Relaxed structures: R-3 MnTiO3(0001) on R-3m TlBiTe2(0001)

3 cells of MnTiO3(0001) on 4 of TlBiTe2(0001), with [01-10] along [1-210]; the film is strained by +2.3% and +2.3% in the plane and −1.1% along its normal. The learned potential PET-MAD placed the film on the substrate, for up to three pairs of terminations. DFT then relaxed up to 6 Å on each side of the interface, with the rest of the substrate held and the rest of the film rigid, and the same atoms of each slab alone.

The interface (12 Bi, 24 Mn, 72 O, 24 Te, 24 Ti and 12 Tl atoms), relaxed in r2SCAN+rVV10:
168
Lattice="-9.063 0 0 4.5315 -7.8488 0 0 0 56" pbc="T T F"
Tl -2.272 -3.936 7.573
Tl -4.537 -0.011 7.573
Te -4.55 -5.24 9.438
Te 0.012 -5.229 9.448
Te -6.816 -1.315 9.438
Te -2.254 -1.305 9.448
Bi -2.292 -6.558 11.139
Bi -4.558 -2.633 11.139
Bi 2.251 -6.553 11.316
Bi -0.015 -2.629 11.316
Te -2.266 -3.924 13.011
Te 2.266 -3.924 13.011
Te -4.532 0 13.011
Te 0 0 13.011
Tl -4.532 -5.232 15.143
Tl 0 -5.232 15.143
Tl -6.797 -1.308 15.143
Tl -2.266 -1.308 15.143
Te -2.266 -6.541 17.275
Te 2.266 -6.541 17.275
Te -4.532 -2.616 17.275
Te 0 -2.616 17.275
Bi -2.266 -3.924 19.045
Bi 2.266 -3.924 19.045
Bi -4.532 0 19.045
Bi 0 0 19.045
Te -4.532 -5.232 20.814
Te 0 -5.232 20.814
Te -6.797 -1.308 20.814
Te -2.266 -1.308 20.814
Tl -2.266 -6.541 22.946
Tl 2.266 -6.541 22.946
Tl -4.532 -2.616 22.946
Tl 0 -2.616 22.946
Te 2.216 -3.951 24.994
Te -2.251 -3.852 25.107
Te -0.043 -0.086 25.107
Te 0.055 -7.795 25.158
Bi -4.573 -5.224 26.724
Bi 0.006 -5.324 26.83
Bi -6.804 -1.324 26.818
Bi -2.135 -1.224 27.09
Te -2.402 -6.614 28.417
Te 2.338 -6.442 28.643
Te -4.627 -2.838 28.788
Te 0.162 -2.186 28.889
Tl -1.86 -4.102 30.242
Tl -4.663 -0.057 30.182
Mn -0.214 -0.99 31.602
Mn -4.827 -3.556 31.665
O -1.907 -7.179 32.419
O 1.489 -7.183 32.408
O -4.801 -6.968 32.383
O -6.391 -4.539 32.403
O -0.28 -4.215 32.404
O -1.839 -1.952 32.391
O -7.635 -1.859 32.403
O -4.774 -1.69 32.424
O -3.19 -4.488 32.45
Mn -0.204 -6.174 32.67
Ti -3.322 -6.207 33.195
Ti 1.319 -3.537 33.186
Ti -3.212 -1.016 33.237
Ti 2.794 -6.234 33.626
Ti -1.716 -3.554 33.714
Ti -6.307 -0.948 33.661
O -1.867 -5.282 34.512
O 1.348 -5.255 34.468
O -4.736 -0.219 34.517
O -3.121 -7.796 34.576
O -4.722 -5.542 34.55
O -0.178 -2.89 34.588
O -6.482 -2.667 34.553
O -3.105 -2.555 34.584
O -1.933 -0.049 34.576
Mn -4.774 -3.592 35.384
Mn -0.235 -0.952 35.4
Mn -0.235 -6.203 35.495
Mn -3.266 -6.203 36.156
Mn 1.268 -3.565 36.156
Mn -3.251 -0.961 36.174
O 4.167 -7.226 37.014
O -1.547 -7.094 37.012
O 1.196 -6.877 37.013
O -0.365 -4.609 37.014
O -6.079 -4.478 37.012
O -3.335 -4.261 37.013
O -4.896 -1.993 37.014
O -1.547 -1.862 37.012
O -7.866 -1.644 37.013
Ti 2.783 -6.193 37.824
Ti -1.749 -3.577 37.824
Ti -6.28 -0.96 37.824
Ti -0.239 -6.193 38.383
Ti -4.77 -3.577 38.383
Ti -0.239 -0.96 38.383
O 2.908 -7.777 39.195
O 1.347 -5.51 39.194
O -4.972 -5.291 39.194
O -1.624 -5.161 39.195
O -3.184 -2.893 39.194
O -0.44 -2.675 39.194
O -6.155 -2.545 39.195
O -7.716 -0.277 39.194
O -4.972 -0.059 39.194
Mn -3.26 -6.194 40.069
Mn 1.272 -3.577 40.069
Mn -3.26 -0.961 40.069
Mn 2.782 -6.194 40.803
Mn -1.749 -3.578 40.803
Mn -6.281 -0.961 40.803
O 1.146 -7.226 41.678
O -4.568 -7.094 41.677
O -1.825 -6.877 41.678
O -3.386 -4.609 41.678
O -0.036 -4.478 41.677
O -6.356 -4.261 41.678
O 1.146 -1.993 41.678
O -4.568 -1.862 41.677
O -1.824 -1.644 41.678
Ti -0.238 -6.193 42.489
Ti -4.77 -3.577 42.489
Ti -0.238 -0.96 42.489
Ti -3.26 -6.193 43.048
Ti 1.272 -3.577 43.048
Ti -3.26 -0.96 43.048
O -0.113 -7.777 43.859
O -1.674 -5.51 43.858
O 1.07 -5.291 43.858
O -4.645 -5.161 43.859
O -6.205 -2.893 43.858
O -3.461 -2.675 43.858
O -0.113 -2.545 43.859
O -1.674 -0.277 43.858
O -7.993 -0.059 43.858
Mn 2.781 -6.193 44.734
Mn -1.751 -3.577 44.734
Mn -6.282 -0.96 44.734
Mn -0.241 -6.192 45.319
Mn -4.772 -3.576 45.319
Mn -0.241 -0.96 45.319
O -1.835 -7.176 46.243
O 1.411 -7.08 46.244
O -4.826 -6.937 46.244
O -6.366 -4.559 46.243
O -3.121 -4.464 46.244
O -0.294 -4.321 46.244
O -1.835 -1.943 46.243
O -7.652 -1.847 46.244
O -4.826 -1.704 46.244
Ti -3.262 -6.193 47.078
Ti 1.27 -3.576 47.078
Ti -3.262 -0.96 47.078
Ti 2.78 -6.192 47.617
Ti -1.752 -3.576 47.617
Ti -6.284 -0.96 47.617
O -3.126 -7.817 48.369
O -4.738 -5.495 48.368
O -1.92 -5.261 48.369
O 1.406 -5.201 48.369
O -0.207 -2.879 48.368
O -6.452 -2.645 48.369
O -3.126 -2.584 48.369
O -4.738 -0.263 48.368
O -1.92 -0.029 48.369
Mn -0.24 -6.192 48.525
Mn -4.771 -3.575 48.525
Mn -0.24 -0.959 48.525

The strained slab of R-3 MnTiO3(0001) alone (24 Mn, 72 O and 24 Ti atoms), relaxed in r2SCAN+rVV10:
120
Lattice="-9.063 0 0 4.5315 -7.8488 0 0 0 30.24" pbc="T T F"
Mn -0.239 -6.191 6.891
Mn -4.77 -3.575 6.891
Mn -0.239 -0.958 6.891
O -1.898 -7.187 7.127
O 1.454 -7.129 7.127
O -4.804 -6.872 7.127
O 2.634 -4.571 7.127
O -3.078 -4.513 7.127
O -0.273 -4.256 7.127
O -1.898 -1.955 7.127
O -7.609 -1.897 7.127
O -4.804 -1.64 7.127
Ti -3.26 -6.191 7.928
Ti 1.271 -3.575 7.928
Ti -3.26 -0.958 7.928
Ti 2.782 -6.191 8.386
Ti -1.75 -3.575 8.386
Ti -6.281 -0.958 8.386
O -3.141 -7.811 9.265
O -4.722 -5.484 9.264
O -1.917 -5.278 9.264
O 1.39 -5.194 9.265
O -0.19 -2.868 9.264
O -6.449 -2.662 9.264
O -3.141 -2.578 9.265
O -4.722 -0.252 9.264
O -1.917 -0.045 9.264
Mn -0.239 -6.191 10.131
Mn -4.771 -3.575 10.131
Mn -0.239 -0.959 10.131
Mn -3.261 -6.191 10.867
Mn 1.271 -3.575 10.867
Mn -3.261 -0.959 10.867
O 4.165 -7.224 11.698
O -1.549 -7.092 11.696
O 1.195 -6.875 11.698
O -0.366 -4.608 11.698
O -6.08 -4.476 11.696
O -3.337 -4.259 11.698
O -4.898 -1.991 11.698
O -1.549 -1.86 11.696
O -7.868 -1.642 11.698
Ti 2.781 -6.191 12.509
Ti -1.75 -3.575 12.509
Ti -6.282 -0.959 12.509
Ti -0.24 -6.191 13.068
Ti -4.772 -3.575 13.068
Ti -0.24 -0.959 13.068
O 2.906 -7.776 13.879
O 1.345 -5.508 13.878
O -4.973 -5.29 13.878
O -1.625 -5.159 13.879
O -3.186 -2.891 13.878
O -0.442 -2.673 13.878
O -6.157 -2.543 13.879
O -7.718 -0.275 13.878
O -4.973 -0.057 13.878
Mn -3.262 -6.192 14.754
Mn 1.27 -3.575 14.754
Mn -3.262 -0.959 14.754
Mn 2.781 -6.192 15.488
Mn -1.751 -3.576 15.488
Mn -6.282 -0.96 15.488
O 1.144 -7.224 16.362
O -4.57 -7.092 16.361
O -1.826 -6.875 16.362
O -3.387 -4.608 16.362
O -0.038 -4.476 16.361
O -6.358 -4.259 16.362
O 1.144 -1.991 16.362
O -4.57 -1.86 16.361
O -1.826 -1.642 16.362
Ti -0.24 -6.191 17.173
Ti -4.771 -3.575 17.173
Ti -0.24 -0.959 17.173
Ti -3.261 -6.191 17.732
Ti 1.27 -3.575 17.732
Ti -3.261 -0.959 17.732
O -0.115 -7.776 18.544
O -1.676 -5.508 18.542
O 1.069 -5.29 18.542
O -4.646 -5.159 18.544
O -6.207 -2.891 18.542
O -3.463 -2.673 18.542
O -0.115 -2.543 18.544
O -1.676 -0.275 18.542
O -7.995 -0.057 18.542
Mn 2.779 -6.191 19.418
Mn -1.753 -3.575 19.418
Mn -6.284 -0.958 19.418
Mn -0.242 -6.19 20.003
Mn -4.774 -3.574 20.003
Mn -0.242 -0.958 20.003
O -1.836 -7.174 20.928
O 1.409 -7.078 20.928
O -4.827 -6.935 20.928
O -6.368 -4.558 20.928
O -3.122 -4.462 20.928
O -0.296 -4.319 20.928
O -1.836 -1.941 20.928
O -7.654 -1.845 20.928
O -4.827 -1.702 20.928
Ti -3.263 -6.191 21.762
Ti 1.268 -3.575 21.762
Ti -3.263 -0.958 21.762
Ti 2.778 -6.19 22.301
Ti -1.754 -3.574 22.301
Ti -6.285 -0.958 22.301
O -3.127 -7.815 23.053
O -4.74 -5.493 23.052
O -1.922 -5.26 23.053
O 1.404 -5.199 23.053
O -0.208 -2.877 23.052
O -6.453 -2.643 23.053
O -3.127 -2.583 23.053
O -4.74 -0.261 23.052
O -1.922 -0.027 23.053
Mn -0.241 -6.19 23.209
Mn -4.773 -3.573 23.209
Mn -0.241 -0.957 23.209
